Relaxed structures: Fm-3m MgS(100) on Pnma YCrO3(100)

6 cells of MgS(100) on 2 of YCrO3(100), with [011] along [010]; the film is strained by +2.7% and −4.9% in the plane and +0.8% along its normal. The learned potential PET-MAD placed the film on the substrate, for up to three pairs of terminations. DFT then relaxed up to 6 Å on each side of the interface, with the rest of the substrate held and the rest of the film rigid, and the same atoms of each slab alone.

The interface (28 Cr, 42 Mg, 84 O, 42 S and 28 Y atoms), relaxed in r2SCAN+rVV10:
224
Lattice="0 7.5238 0 -10.4536 0 0 0 0 50.4" pbc="T T F"
O -6.965 0.15 7.01
O -1.738 0.15 7.01
O -6.965 3.614 7.008
O -1.738 3.614 7.008
O -9.917 1.883 7.616
O -4.69 1.883 7.616
Y -7.721 5.644 7.609
Y -2.494 5.644 7.609
O -5.539 5.644 7.947
O -0.312 5.644 7.947
Cr -5.352 0.126 7.984
Cr -0.125 0.126 7.984
Cr -5.354 3.639 7.982
Cr -0.127 3.639 7.982
Y -7.799 1.884 8.127
Y -2.572 1.884 8.127
O -8.905 4.156 8.962
O -3.678 4.156 8.962
O -8.904 7.13 8.962
O -3.677 7.13 8.962
O -6.226 0.383 9.665
O -0.999 0.383 9.665
O -6.228 3.375 9.661
O -1.001 3.375 9.661
Y -10.317 5.643 10.259
Y -5.09 5.643 10.259
O -8.409 1.882 10.431
O -3.182 1.882 10.431
Cr -7.865 0.023 10.646
Cr -2.638 0.023 10.646
Cr -7.865 3.741 10.646
Cr -2.638 3.741 10.646
O -7.314 5.643 10.784
O -2.087 5.643 10.784
Y -5.329 1.881 11.071
Y -0.102 1.881 11.071
O -9.43 4.178 11.775
O -4.203 4.178 11.775
O -9.429 7.107 11.776
O -4.202 7.107 11.776
O -6.832 0.408 12.342
O -1.606 0.408 12.342
O -6.832 3.354 12.342
O -1.606 3.354 12.342
Y -7.935 5.643 13.061
Y -2.709 5.643 13.061
O -9.897 1.881 13.242
O -4.67 1.881 13.242
Cr -5.227 0 13.438
Cr 0 0 13.438
Cr -5.227 3.762 13.438
Cr 0 3.762 13.438
O -5.784 5.643 13.635
O -0.557 5.643 13.635
Y -7.745 1.881 13.816
Y -2.518 1.881 13.816
O -8.848 4.17 14.534
O -3.621 4.17 14.534
O -8.848 7.116 14.534
O -3.621 7.116 14.534
O -6.235 0.408 15.106
O -1.008 0.408 15.106
O -6.235 3.354 15.106
O -1.008 3.354 15.106
Y -10.358 5.643 15.825
Y -5.132 5.643 15.825
O -8.397 1.881 16.006
O -3.171 1.881 16.006
Cr -7.84 0 16.202
Cr -2.613 0 16.202
Cr -7.84 3.762 16.202
Cr -2.613 3.762 16.202
O -7.283 5.643 16.398
O -2.056 5.643 16.398
Y -5.322 1.881 16.579
Y -0.095 1.881 16.579
O -9.446 4.17 17.298
O -4.219 4.17 17.298
O -9.446 7.116 17.298
O -4.219 7.116 17.298
O -6.832 0.408 17.869
O -1.606 0.408 17.869
O -6.832 3.354 17.869
O -1.606 3.354 17.869
Y -7.935 5.643 18.588
Y -2.709 5.643 18.588
O -9.897 1.881 18.769
O -4.67 1.881 18.769
Cr -5.227 0 18.965
Cr 0 0 18.965
Cr -5.227 3.762 18.965
Cr 0 3.762 18.965
O -5.784 5.643 19.161
O -0.557 5.643 19.161
Y -7.745 1.881 19.343
Y -2.518 1.881 19.343
O -8.848 4.17 20.061
O -3.621 4.17 20.061
O -8.848 7.116 20.061
O -3.621 7.116 20.061
O -6.225 0.383 20.647
O -1.037 0.402 20.601
O -6.226 3.38 20.644
O -1.038 3.36 20.6
Y -5.151 5.643 21.339
Y -10.399 5.643 21.357
O -3.207 1.881 21.549
O -8.323 1.878 21.56
Cr -2.625 0.004 21.714
Cr -2.625 3.759 21.714
Cr -7.816 3.781 21.759
Cr -7.818 7.503 21.754
O -2.11 5.644 21.903
Y -0.081 1.882 22.016
O -7.288 5.646 22.011
Y -5.385 1.883 22.139
O -9.459 4.132 22.737
O -9.455 7.155 22.739
O -4.245 4.147 22.795
O -4.245 7.143 22.797
O -1.584 0.422 23.32
O -1.585 3.34 23.317
O -6.815 0.372 23.497
O -6.827 3.386 23.479
O -9.98 1.883 24.171
Y -2.612 5.644 24.161
O -4.802 1.893 24.34
Cr -10.404 3.8 24.331
Y -7.9 5.643 24.298
Cr -10.404 7.487 24.332
O -0.456 5.643 24.431
Cr -5.078 3.84 24.455
Cr -5.084 7.445 24.453
Y -2.642 1.884 24.744
O -5.701 5.634 24.718
Y -7.955 1.883 24.859
O -3.361 3.958 25.416
O -3.378 7.335 25.414
O -8.879 3.943 25.459
O -8.88 7.347 25.459
S -1.02 1.882 26.982
Mg -9.591 3.885 27.396
Mg -2.879 3.885 27.415
Mg -9.591 7.407 27.397
Mg -2.881 7.408 27.416
S -1.012 5.646 27.531
S -7.892 1.884 27.635
S -4.562 1.885 27.639
S -7.851 5.646 27.793
S -4.572 5.646 27.867
Mg -6.204 3.788 28.018
Mg -6.204 7.504 28.019
Mg -1.024 5.647 30.123
S -9.75 0.035 30.188
S -2.73 0.033 30.229
S -9.75 3.734 30.187
S -2.729 3.736 30.228
Mg -8.026 1.885 30.333
Mg -4.458 1.885 30.277
Mg -8.021 5.647 30.313
Mg -4.457 5.646 30.345
S -6.252 0.034 30.432
Mg -1.023 1.885 30.357
S -6.252 3.735 30.431
Mg -9.727 0.004 32.917
Mg -6.243 0.004 32.917
Mg -2.758 0.004 32.917
S -7.985 1.885 32.917
S -4.5 1.885 32.917
S -1.016 1.885 32.917
Mg -9.727 3.765 32.917
Mg -6.243 3.765 32.917
Mg -2.758 3.765 32.917
S -7.985 5.646 32.917
S -4.5 5.646 32.917
S -1.016 5.646 32.917
S -9.727 0.004 35.527
S -6.243 0.004 35.527
S -2.758 0.004 35.527
Mg -7.985 1.885 35.527
Mg -4.5 1.885 35.527
Mg -1.016 1.885 35.527
S -9.727 3.765 35.527
S -6.243 3.765 35.527
S -2.758 3.765 35.527
Mg -7.985 5.646 35.527
Mg -4.5 5.646 35.527
Mg -1.016 5.646 35.527
Mg -9.727 0.004 38.137
Mg -6.243 0.004 38.137
Mg -2.758 0.004 38.137
S -7.985 1.885 38.137
S -4.5 1.885 38.137
S -1.016 1.885 38.137
Mg -9.727 3.765 38.137
Mg -6.243 3.765 38.137
Mg -2.758 3.765 38.137
S -7.985 5.646 38.137
S -4.5 5.646 38.137
S -1.016 5.646 38.137
S -9.728 0 40.713
S -6.244 0 40.713
S -2.759 0 40.713
S -9.728 3.762 40.713
S -6.244 3.762 40.713
S -2.759 3.762 40.713
Mg -7.986 1.883 40.797
Mg -4.502 1.883 40.797
Mg -1.017 1.883 40.797
Mg -7.986 5.645 40.797
Mg -4.502 5.645 40.797
Mg -1.017 5.645 40.797
Mg -9.731 0.002 43.23
Mg -6.247 0.002 43.23
Mg -2.762 0.002 43.23
Mg -9.731 3.764 43.23
Mg -6.247 3.764 43.23
Mg -2.762 3.764 43.23
S -7.987 1.88 43.418
S -4.503 1.88 43.418
S -1.018 1.88 43.418
S -7.987 5.642 43.418
S -4.503 5.642 43.418
S -1.018 5.642 43.418

The strained slab of Fm-3m MgS(100) alone (42 Mg and 42 S atoms), relaxed in r2SCAN+rVV10:
84
Lattice="0 7.5238 0 -10.4536 0 0 0 0 28.8" pbc="T T F"
S -8.014 1.887 6.496
S -4.529 1.887 6.496
S -1.044 1.887 6.496
S -8.013 5.649 6.496
S -4.529 5.649 6.496
S -1.045 5.649 6.496
Mg -9.756 0.006 6.688
Mg -6.272 0.006 6.688
Mg -2.787 0.006 6.688
Mg -9.756 3.768 6.688
Mg -6.272 3.768 6.688
Mg -2.787 3.768 6.688
Mg -8.013 1.887 9.135
Mg -4.529 1.887 9.135
Mg -1.044 1.887 9.135
Mg -8.013 5.649 9.135
Mg -4.529 5.649 9.135
Mg -1.044 5.649 9.135
S -9.755 0.006 9.201
S -6.271 0.006 9.2
S -2.787 0.006 9.2
S -9.755 3.768 9.201
S -6.271 3.768 9.2
S -2.787 3.768 9.201
Mg -9.755 0.007 11.791
Mg -6.27 0.007 11.791
Mg -2.786 0.007 11.791
S -8.013 1.888 11.791
S -4.528 1.888 11.791
S -1.044 1.888 11.791
Mg -9.755 3.769 11.791
Mg -6.27 3.769 11.791
Mg -2.786 3.769 11.791
S -8.013 5.65 11.791
S -4.528 5.65 11.791
S -1.044 5.65 11.791
S -9.755 0.007 14.401
S -6.27 0.007 14.401
S -2.786 0.007 14.401
Mg -8.013 1.888 14.401
Mg -4.528 1.888 14.401
Mg -1.044 1.888 14.401
S -9.755 3.769 14.401
S -6.27 3.769 14.401
S -2.786 3.769 14.401
Mg -8.013 5.65 14.401
Mg -4.528 5.65 14.401
Mg -1.044 5.65 14.401
Mg -9.755 0.007 17.01
Mg -6.27 0.007 17.01
Mg -2.786 0.007 17.01
S -8.013 1.888 17.01
S -4.528 1.888 17.01
S -1.044 1.888 17.01
Mg -9.755 3.769 17.01
Mg -6.27 3.769 17.01
Mg -2.786 3.769 17.01
S -8.013 5.65 17.01
S -4.528 5.65 17.01
S -1.044 5.65 17.01
S -9.756 0.004 19.587
S -6.272 0.004 19.587
S -2.787 0.004 19.587
S -9.756 3.766 19.587
S -6.272 3.766 19.587
S -2.787 3.766 19.587
Mg -8.014 1.887 19.671
Mg -4.529 1.887 19.671
Mg -1.045 1.887 19.671
Mg -8.014 5.649 19.671
Mg -4.529 5.649 19.671
Mg -1.045 5.649 19.671
Mg -9.759 0.006 22.104
Mg -6.274 0.006 22.104
Mg -2.79 0.006 22.104
Mg -9.759 3.768 22.104
Mg -6.274 3.768 22.104
Mg -2.79 3.768 22.104
S -8.015 1.884 22.292
S -4.53 1.884 22.292
S -1.046 1.884 22.292
S -8.015 5.646 22.292
S -4.53 5.646 22.292
S -1.046 5.646 22.292
